Relaxed structures: Fd-3m LaNi2(100) on P-31m CaSb2O6(10-12)

2 cells of LaNi2(100) on 1 of CaSb2O6(10-12), with [011] along [1-210]; the film is strained by +2.1% and +0.8% in the plane and −2.2% along its normal. The learned potential PET-MAD placed the film on the substrate, for up to three pairs of terminations. DFT then relaxed up to 6 Å on each side of the interface, with the rest of the substrate held and the rest of the film rigid, and the same atoms of each slab alone.

The interface (9 Ca, 14 La, 28 Ni, 54 O and 18 Sb atoms), relaxed in r2SCAN+rVV10:
123
Lattice="5.2529 0 0 0 10.3765 0 0 0 48" pbc="T T F"
O 0.465 4.649 7.322
O 4.795 1.276 7.49
Sb 0.31 2.856 8.093
O 3.603 6.506 8.099
Ca 5.187 9.666 8.514
O 0.934 7.487 8.649
O 1.991 2.406 8.7
Sb 5.198 5.731 8.936
O 4.58 3.854 9.473
O 3.241 9.002 9.51
Sb 2.6 7.085 9.689
O 1.619 5.382 9.987
O 0.94 0.024 10.414
Ca 2.639 3.29 10.614
O 4.266 6.444 10.598
O 3.605 1.064 10.977
Sb 2.615 9.729 11.27
O 1.91 7.878 11.413
O 0.698 2.525 11.809
Sb 5.244 0.677 12.037
O 4.281 9.319 12.29
O 3.606 4.025 12.611
Ca 5.237 7.164 12.686
O 1.66 0.017 12.906
O 0.966 5.055 13.18
Sb 0 3.338 13.483
O 4.559 1.484 13.711
O 3.32 6.522 13.985
Sb 2.626 4.668 14.212
O 1.66 2.952 14.515
O 0.966 7.99 14.789
Ca 2.626 0.809 14.941
O 4.287 4.005 15.093
O 3.593 9.044 15.367
Sb 2.626 7.327 15.67
O 1.933 5.473 15.898
O 0.694 0.135 16.172
Sb 0 8.657 16.4
O 4.287 6.94 16.703
O 3.593 1.602 16.977
Ca 0 4.798 17.129
O 1.66 7.994 17.281
O 0.966 2.656 17.555
Sb 0 0.939 17.858
O 4.559 9.462 18.086
O 3.32 4.123 18.359
Sb 2.626 2.269 18.587
O 1.66 0.552 18.89
O 0.966 5.591 19.164
Ca 2.626 8.787 19.316
O 4.287 1.606 19.468
O 3.593 6.645 19.742
Sb 2.626 4.928 20.045
O 1.933 3.074 20.273
O 0.694 8.112 20.547
Sb 0 6.258 20.774
O 4.287 4.541 21.078
O 3.564 9.623 21.309
Ca 0.006 2.45 21.498
O 1.664 5.611 21.663
O 0.904 0.317 21.963
Sb 5.221 8.928 22.189
O 4.55 7.074 22.453
O 3.321 1.798 22.748
Sb 2.607 10.316 22.912
O 1.6 8.625 23.283
O 0.958 3.143 23.612
Ca 2.582 6.557 23.761
O 4.205 9.516 23.78
O 3.577 4.41 24.308
Sb 2.657 2.611 24.465
O 2.108 0.667 24.715
O 0.991 5.625 25.082
Sb 0.052 3.982 25.226
O 4.321 2.201 25.409
Ca 0.016 0.209 25.455
O 1.712 3.193 26.132
O 3.04 7.514 26.215
Sb 5.029 7.739 27.015
O 4.62 4.237 27.07
La 2.48 5.458 27.146
O 0.854 0.809 27.437
La 2.397 9.487 27.655
Ni 5.162 5.712 28.378
Ni 4.892 9.903 28.364
La 0.205 2.536 28.696
Ni 1.355 5.118 30.062
Ni 3.689 5.078 30.112
Ni 1.046 10.304 30.248
Ni 3.479 10.35 30.165
La 4.974 7.706 30.457
Ni 2.33 1.363 31.691
Ni 2.416 3.707 31.661
Ni 2.42 6.452 31.725
Ni 2.36 8.905 31.717
La 5.056 4.773 32.298
La 4.961 0.237 32.384
Ni 1.015 7.693 33.38
Ni 3.753 7.705 33.382
Ni 1.095 2.534 33.456
Ni 3.658 2.535 33.456
La 2.382 5.115 34.264
La 2.382 10.303 34.264
Ni 5.007 1.26 35.15
Ni 5.008 3.781 35.152
Ni 5.007 6.448 35.15
Ni 5.008 8.969 35.152
La 2.375 2.522 36.041
La 2.375 7.71 36.041
Ni 0.962 5.117 36.835
Ni 3.802 5.118 36.838
Ni 0.962 10.305 36.835
Ni 3.802 10.306 36.838
Ni 2.38 1.154 38.368
La 4.991 2.514 38.44
Ni 2.382 3.89 38.363
Ni 2.38 6.343 38.368
La 4.991 7.702 38.44
Ni 2.382 9.079 38.363
Ni 2.259 2.518 40.264
Ni 2.259 7.707 40.264
La 2.291 5.091 40.718
La 2.291 10.28 40.718

The strained slab of Fd-3m LaNi2(100) alone (14 La and 28 Ni atoms), relaxed in r2SCAN+rVV10:
42
Lattice="5.2529 0 0 0 10.3765 0 0 0 25.92" pbc="T T F"
La 2.369 5.095 6.397
La 2.366 10.287 6.397
Ni 5.037 5.09 6.935
Ni 5.038 10.282 6.935
La 5.021 2.54 8.703
La 5.02 7.728 8.701
Ni 1.183 5.144 8.804
Ni 3.627 5.143 8.792
Ni 1.183 10.331 8.804
Ni 3.627 10.331 8.791
Ni 2.408 1.357 10.349
Ni 2.408 6.546 10.35
Ni 2.407 3.744 10.351
Ni 2.408 8.931 10.351
La 5.031 5.142 11.188
La 5.031 10.329 11.188
Ni 1.039 2.549 12.035
Ni 3.772 2.549 12.037
Ni 1.039 7.737 12.035
Ni 3.772 7.738 12.037
La 2.406 5.144 12.951
La 2.406 10.332 12.951
Ni 5.031 1.289 13.838
Ni 5.032 3.81 13.84
Ni 5.031 6.478 13.838
Ni 5.032 8.998 13.84
La 2.399 2.551 14.729
La 2.399 7.739 14.729
Ni 0.986 5.146 15.523
Ni 3.826 5.147 15.525
Ni 0.986 10.334 15.523
Ni 3.826 10.335 15.525
Ni 2.404 1.184 17.056
La 5.015 2.543 17.127
Ni 2.406 3.92 17.051
Ni 2.404 6.372 17.056
La 5.015 7.731 17.127
Ni 2.406 9.108 17.051
Ni 2.283 2.547 18.952
Ni 2.283 7.736 18.952
La 2.315 5.121 19.406
La 2.315 10.309 19.406

The interface (9 Ca, 14 La, 28 Ni, 54 O and 18 Sb atoms), relaxed in r2SCAN+rVV10:
123
Lattice="5.2529 0 0 0 10.3765 0 0 0 46.08" pbc="T T F"
O 0.465 4.649 7.134
O 4.795 1.276 7.302
Sb 0.31 2.856 7.905
O 3.603 6.506 7.911
Ca 5.187 9.666 8.326
O 1.991 2.406 8.512
O 0.934 7.487 8.462
Sb 5.198 5.731 8.748
O 4.58 3.854 9.285
O 3.241 9.002 9.322
Sb 2.6 7.085 9.501
O 1.619 5.382 9.799
O 0.94 0.024 10.227
Ca 2.639 3.29 10.426
O 4.266 6.444 10.41
O 3.605 1.064 10.789
Sb 2.615 9.729 11.082
O 1.91 7.878 11.226
O 0.698 2.525 11.621
Sb 5.244 0.677 11.85
O 4.281 9.319 12.102
O 3.606 4.025 12.424
Ca 5.237 7.164 12.498
O 1.66 0.017 12.718
O 0.966 5.055 12.992
Sb 0 3.338 13.295
O 4.559 1.484 13.523
O 3.32 6.522 13.797
Sb 2.626 4.668 14.024
O 1.66 2.952 14.328
O 0.966 7.99 14.601
Ca 2.626 0.809 14.754
O 4.287 4.005 14.906
O 3.593 9.044 15.18
Sb 2.626 7.327 15.483
O 1.933 5.473 15.71
O 0.694 0.135 15.984
Sb 0 8.657 16.212
O 4.287 6.94 16.515
O 3.593 1.602 16.789
Ca 0 4.798 16.941
O 1.66 7.994 17.093
O 0.966 2.656 17.367
Sb 0 0.939 17.67
O 4.559 9.462 17.898
O 3.32 4.123 18.172
Sb 2.626 2.269 18.399
O 1.66 0.552 18.702
O 0.966 5.591 18.976
Ca 2.626 8.787 19.128
O 4.287 1.606 19.28
O 3.593 6.645 19.554
Sb 2.626 4.928 19.858
O 1.933 3.074 20.085
O 0.694 8.112 20.359
Sb 0 6.258 20.587
O 4.287 4.541 20.89
O 3.608 9.6 21.118
Ca 5.248 2.43 21.281
O 1.661 5.599 21.477
O 0.939 0.281 21.721
Sb 5.25 8.915 22.023
O 4.553 7.072 22.282
O 3.29 1.773 22.483
Sb 2.622 10.268 22.694
O 1.678 8.552 23.013
O 0.832 3.233 23.397
Ca 2.615 6.473 23.642
O 4.263 9.614 23.615
O 3.522 4.307 24.032
Sb 2.549 2.586 24.126
O 1.972 0.677 24.409
O 0.685 5.699 24.931
Sb 5.178 3.898 25.1
O 4.146 2.139 25.304
Ca 0.051 0.127 25.476
O 3.524 7.113 25.744
O 1.578 3.02 25.834
O 0.847 8.441 25.804
Sb 0.043 6.776 26.512
O 4.498 4.33 26.928
La 2.579 8.616 27.262
La 3.068 2.52 27.679
Ni 0.484 3.978 28.724
Ni 0.559 6.988 28.807
Ni 0.498 1.474 28.928
Ni 0.385 9.431 28.929
La 3.234 5.576 29.174
La 3.13 0.142 29.789
Ni 1.863 2.931 30.447
Ni 4.389 2.872 30.478
Ni 1.886 8.008 30.493
Ni 4.384 7.981 30.499
La 0.566 5.416 31.311
La 0.521 0.276 31.431
Ni 3.148 4.193 32.215
Ni 3.139 6.71 32.239
Ni 3.123 1.595 32.288
Ni 3.136 9.318 32.325
La 0.501 2.855 33.157
La 0.501 8.043 33.157
Ni 1.815 0.261 34.038
Ni 4.441 0.261 34.039
Ni 1.815 5.449 34.038
Ni 4.441 5.45 34.039
La 3.129 2.853 34.939
La 3.129 8.041 34.939
Ni 0.501 1.519 35.818
Ni 0.503 4.192 35.816
Ni 0.501 6.707 35.818
Ni 0.503 9.381 35.816
La 3.128 0.259 36.699
La 3.128 5.448 36.699
Ni 1.716 2.855 37.511
Ni 4.54 2.856 37.512
Ni 1.716 8.043 37.511
Ni 4.54 8.045 37.512
La 0.5 0.269 38.916
La 0.5 5.457 38.916
Ni 3.128 1.56 38.986
Ni 3.13 4.152 38.989
Ni 3.128 6.748 38.986
Ni 3.13 9.34 38.989

The strained slab of Fd-3m LaNi2(100) alone (14 La and 28 Ni atoms), relaxed in r2SCAN+rVV10:
42
Lattice="5.2529 0 0 0 10.3765 0 0 0 25.6" pbc="T T F"
La 0.527 7.706 6.669
La 2.335 2.806 7.813
Ni 0.309 1.475 8.726
Ni 0.342 4.217 8.741
Ni 0.557 9.253 8.745
Ni 0.563 6.796 8.851
La 3.185 10.002 8.97
La 3.191 5.8 9.219
Ni 4.27 2.834 10.31
Ni 1.821 2.838 10.408
Ni 1.869 8.048 10.517
Ni 4.433 8.044 10.511
La 0.524 0.32 11.221
La 0.538 5.364 11.294
Ni 3.119 1.519 12.115
Ni 3.122 4.161 12.118
Ni 3.134 6.698 12.184
Ni 3.129 9.38 12.177
La 0.476 2.839 13.054
La 0.476 8.027 13.054
Ni 1.79 0.245 13.935
Ni 4.416 0.245 13.936
Ni 1.79 5.434 13.935
Ni 4.416 5.434 13.936
La 3.104 2.837 14.836
La 3.104 8.025 14.836
Ni 0.477 1.503 15.715
Ni 0.478 4.176 15.713
Ni 0.477 6.691 15.715
Ni 0.478 9.365 15.713
La 3.104 0.243 16.596
La 3.104 5.432 16.596
Ni 1.692 2.839 17.408
Ni 4.516 2.84 17.409
Ni 1.692 8.027 17.408
Ni 4.516 8.029 17.409
La 0.476 0.253 18.813
La 0.476 5.442 18.813
Ni 3.104 1.544 18.883
Ni 3.106 4.136 18.887
Ni 3.104 6.732 18.883
Ni 3.106 9.325 18.887

The interface (9 Ca, 14 La, 28 Ni, 54 O and 18 Sb atoms), relaxed in r2SCAN+rVV10:
123
Lattice="5.2529 0 0 0 10.3765 0 0 0 46.08" pbc="T T F"
O 0.465 4.649 6.78
O 4.795 1.276 6.948
Sb 0.31 2.856 7.551
O 3.603 6.506 7.557
Ca 5.187 9.666 7.972
O 0.934 7.487 8.108
O 1.991 2.406 8.158
Sb 5.198 5.731 8.395
O 4.58 3.854 8.931
O 3.241 9.002 8.968
Sb 2.6 7.085 9.147
O 1.619 5.382 9.445
O 0.94 0.024 9.873
Ca 2.639 3.29 10.072
O 4.266 6.444 10.056
O 3.605 1.064 10.435
Sb 2.615 9.729 10.728
O 1.91 7.878 10.871
O 0.698 2.525 11.267
Sb 5.244 0.677 11.495
O 4.281 9.319 11.748
O 3.606 4.025 12.069
Ca 5.237 7.164 12.144
O 1.66 0.017 12.364
O 0.966 5.055 12.638
Sb 0 3.338 12.941
O 4.559 1.484 13.169
O 3.32 6.522 13.443
Sb 2.626 4.668 13.67
O 1.66 2.952 13.974
O 0.966 7.99 14.247
Ca 2.626 0.809 14.4
O 4.287 4.005 14.552
O 3.593 9.044 14.825
Sb 2.626 7.327 15.129
O 1.933 5.473 15.356
O 0.694 0.135 15.63
Sb 0 8.657 15.858
O 4.287 6.94 16.161
O 3.593 1.602 16.435
Ca 0 4.798 16.587
O 1.66 7.994 16.739
O 0.966 2.656 17.013
Sb 0 0.939 17.316
O 4.559 9.462 17.544
O 3.32 4.123 17.817
Sb 2.626 2.269 18.045
O 1.66 0.552 18.349
O 0.966 5.591 18.622
Ca 2.626 8.787 18.774
O 4.287 1.606 18.926
O 3.593 6.645 19.2
Sb 2.626 4.928 19.503
O 1.933 3.074 19.731
O 0.694 8.112 20.005
Sb 0 6.258 20.233
O 4.287 4.541 20.536
O 3.576 9.582 20.782
Ca 5.246 2.423 20.926
O 1.665 5.614 21.117
O 0.935 0.265 21.364
Sb 5.236 8.916 21.665
O 4.537 7.08 21.91
O 3.29 1.747 22.113
Sb 2.606 10.264 22.369
O 1.626 8.567 22.743
O 0.892 3.218 22.976
Ca 2.678 6.495 23.312
O 4.253 9.592 23.261
O 3.554 4.306 23.549
Sb 2.593 2.592 23.767
O 1.961 0.708 24.056
O 0.646 5.766 24.378
Sb 5.211 3.926 24.62
O 4.201 2.165 24.86
Ca 0.016 0.139 25.115
O 1.633 3.135 25.427
O 3.538 7.346 25.449
Sb 0.049 6.84 26.067
O 0.869 8.725 26.109
O 4.465 4.407 26.343
La 2.869 3.004 27.567
La 2.692 8.124 27.657
Ni 0.117 9.397 27.839
Ni 0.275 4.088 28.027
Ni 0.124 1.388 28.07
Ni 0.307 6.403 28.363
Ni 3.97 0.016 29.507
Ni 1.562 0.051 29.554
Ni 1.732 5.098 29.682
Ni 4.069 5.2 29.744
La 0.206 2.58 30.278
La 0.133 7.932 30.362
Ni 2.824 1.318 31.335
Ni 2.814 6.58 31.325
Ni 2.803 9.108 31.309
Ni 2.855 3.81 31.379
La 0.227 5.209 32.134
La 0.196 0.076 32.213
Ni 1.522 2.618 33.097
Ni 4.147 2.618 33.097
Ni 1.522 7.807 33.097
Ni 4.147 7.807 33.097
La 2.834 0.024 33.98
La 2.834 5.212 33.98
Ni 0.209 1.328 34.867
Ni 0.209 3.908 34.868
Ni 0.209 6.517 34.867
Ni 0.209 9.096 34.868
La 2.836 2.619 35.747
La 2.836 7.807 35.747
Ni 1.449 0.021 36.66
Ni 4.216 0.022 36.661
Ni 1.449 5.209 36.66
Ni 4.216 5.21 36.661
La 0.207 2.609 37.522
La 0.207 7.798 37.522
Ni 2.832 1.277 38.279
Ni 2.836 3.953 38.274
Ni 2.832 6.465 38.279
Ni 2.836 9.142 38.274
La 0.205 0.014 39.347
La 0.205 5.203 39.347

The strained slab of Fd-3m LaNi2(100) alone (14 La and 28 Ni atoms), relaxed in r2SCAN+rVV10:
42
Lattice="5.2529 0 0 0 10.3765 0 0 0 25.6" pbc="T T F"
Ni 0.221 1.317 7.187
La 2.846 2.651 7.204
Ni 0.221 3.946 7.182
Ni 0.221 6.506 7.181
La 2.849 7.804 7.204
Ni 0.221 9.135 7.188
Ni 1.637 5.226 8.65
Ni 4.057 5.226 8.649
Ni 1.642 0.038 8.658
Ni 4.051 0.037 8.658
La 0.22 2.627 9.464
La 0.223 7.824 9.464
Ni 2.847 1.358 10.369
Ni 2.846 3.905 10.363
Ni 2.848 6.545 10.364
Ni 2.847 9.092 10.368
La 0.22 0.037 11.251
La 0.219 5.225 11.252
Ni 1.534 2.631 12.154
Ni 4.159 2.631 12.155
Ni 1.534 7.819 12.154
Ni 4.159 7.819 12.155
La 2.846 0.037 13.037
La 2.846 5.225 13.037
Ni 0.221 1.341 13.925
Ni 0.221 3.921 13.925
Ni 0.221 6.529 13.925
Ni 0.221 9.109 13.925
La 2.848 2.631 14.804
La 2.848 7.819 14.804
Ni 1.461 0.033 15.717
Ni 4.228 0.034 15.718
Ni 1.461 5.221 15.717
Ni 4.228 5.223 15.718
La 0.219 2.622 16.579
La 0.219 7.81 16.579
Ni 2.844 1.289 17.336
Ni 2.848 3.966 17.331
Ni 2.844 6.478 17.336
Ni 2.848 9.154 17.331
La 0.217 0.027 18.404
La 0.217 5.215 18.404
